Relaxed structures: Fm-3m TiN(100) on F-43m VFeSb(100)

4 cells of TiN(100) on 2 of VFeSb(100), with [01-1] along [001]; the film is strained by −4.1% and −4.1% in the plane and +1.6% along its normal. The learned potential PET-MAD placed the film on the substrate, for up to three pairs of terminations. DFT then relaxed up to 6 Å on each side of the interface, with the rest of the substrate held and the rest of the film rigid, and the same atoms of each slab alone.

The interface (16 Fe, 24 N, 16 Sb, 24 Ti and 16 V atoms), relaxed in r2SCAN+rVV10:
96
Lattice="4.0576 4.0576 0 -4.0576 4.0576 0 0 0 50.4" pbc="T T F"
Fe -0.001 6.089 7.661
Sb -0.007 0.325 8.585
Sb -0.006 3.736 8.586
V -1.723 6.091 8.964
V 1.704 6.089 8.965
Fe -2.034 4.061 10.203
Fe 2.025 4.059 10.203
V 0 0.003 11.585
V 0 4.06 11.586
Sb -2.029 2.031 11.682
Sb 2.028 2.03 11.682
Fe 0 2.029 13.078
Fe 0 6.086 13.078
Sb 0 0 14.513
V -2.029 2.029 14.513
V 2.029 2.029 14.513
Sb 0 4.058 14.513
Fe -2.029 4.058 15.947
Fe 2.029 4.058 15.947
V 0 0 17.382
Sb -2.029 2.029 17.382
Sb 2.029 2.029 17.382
V 0 4.058 17.382
Fe 0 2.029 18.816
Fe 0 6.086 18.816
Sb 0 0 20.251
V -2.029 2.029 20.251
V 2.029 2.029 20.251
Sb 0 4.058 20.251
Fe -2.029 4.058 21.685
Fe 2.029 4.058 21.685
V 0 0 23.12
Sb -2.029 2.029 23.12
Sb 2.029 2.029 23.12
V 0 4.058 23.12
Fe 0 2.029 24.555
Fe 0 6.086 24.555
V -2.027 2.029 26.04
V 2.021 2.029 26.04
Sb -0.003 4.065 25.955
Sb -0.003 8.108 25.955
Fe -2.031 4.056 27.433
Fe 2.026 4.056 27.433
V -0.004 0.258 28.713
V -0.004 3.797 28.712
Sb -1.781 6.085 28.978
Sb 1.773 6.085 28.978
Fe -0.005 2.027 30.102
Ti -2.03 6.084 31.839
Ti 2.019 6.084 31.839
Ti -0.005 4.089 31.851
N -0.005 6.084 31.936
Ti -0.005 8.078 31.851
N -0.005 2.026 31.969
N -2.034 4.055 31.995
N 2.024 4.055 31.994
Ti -0.005 2.026 34.021
N 2.021 2.026 34.035
N -0.005 4.052 34.018
N 4.052 4.058 34.018
N 2.026 6.084 34.036
Ti -2.034 4.055 34.104
Ti 2.024 4.055 34.104
Ti -0.005 6.084 34.093
N -0.005 2.026 36.211
Ti -0.006 4.057 36.195
Ti 4.052 4.052 36.195
Ti -2.031 6.083 36.21
N -0.005 6.083 36.237
Ti 2.02 6.083 36.21
N -2.034 4.054 36.252
N 2.023 4.054 36.252
Ti -0.006 2.026 38.395
N 2.023 2.025 38.364
Ti -2.035 4.054 38.395
N -0.005 4.053 38.364
Ti 2.023 4.054 38.395
N 4.052 4.054 38.364
Ti -0.006 6.083 38.395
N 2.023 6.082 38.364
N -0.008 2.023 40.522
Ti 2.02 2.023 40.501
N -2.036 4.052 40.522
Ti -0.009 4.052 40.501
N 2.021 4.052 40.522
Ti 4.049 4.052 40.501
N -0.008 6.08 40.522
Ti 2.02 6.081 40.501
Ti -0.007 2.023 42.543
Ti -2.036 4.052 42.543
Ti 2.022 4.052 42.543
Ti -0.007 6.081 42.543
N 2.022 2.025 42.774
N -0.007 4.054 42.774
N 4.051 4.054 42.774
N 2.022 6.083 42.774

The strained slab of Fm-3m TiN(100) alone (24 N and 24 Ti atoms), relaxed in r2SCAN+rVV10:
48
Lattice="4.0576 4.0576 0 -4.0576 4.0576 0 0 0 24" pbc="T T F"
N -0.01 2.023 6.546
N -2.039 4.052 6.546
N 2.019 4.052 6.546
N -0.01 6.081 6.546
Ti 2.019 2.023 6.753
Ti -0.01 4.052 6.753
Ti 4.048 4.052 6.753
Ti 2.019 6.081 6.753
Ti -0.01 2.023 8.801
N 2.019 2.023 8.756
Ti -2.039 4.052 8.801
N -0.01 4.052 8.756
Ti 2.019 4.052 8.801
N 4.048 4.052 8.756
Ti -0.01 6.081 8.801
N 2.019 6.081 8.756
N -0.01 2.023 10.946
Ti 2.019 2.023 10.872
N -2.039 4.052 10.946
Ti -0.01 4.052 10.872
N 2.019 4.052 10.946
Ti 4.048 4.052 10.872
N -0.01 6.081 10.946
Ti 2.019 6.081 10.872
Ti -0.01 2.024 13.09
N 2.019 2.023 13.059
Ti -2.039 4.052 13.09
N -0.009 4.051 13.059
Ti 2.019 4.052 13.09
N 4.048 4.051 13.059
Ti -0.01 6.081 13.09
N 2.019 6.08 13.059
N -0.011 2.021 15.218
Ti 2.016 2.021 15.197
N -2.04 4.05 15.218
Ti -0.013 4.05 15.197
N 2.017 4.05 15.218
Ti 4.045 4.05 15.197
N -0.011 6.079 15.218
Ti 2.016 6.079 15.197
Ti -0.011 2.022 17.238
Ti -2.04 4.05 17.238
Ti 2.018 4.05 17.238
Ti -0.011 6.079 17.238
N 2.018 2.023 17.47
N -0.011 4.052 17.47
N 4.047 4.052 17.47
N 2.018 6.081 17.47
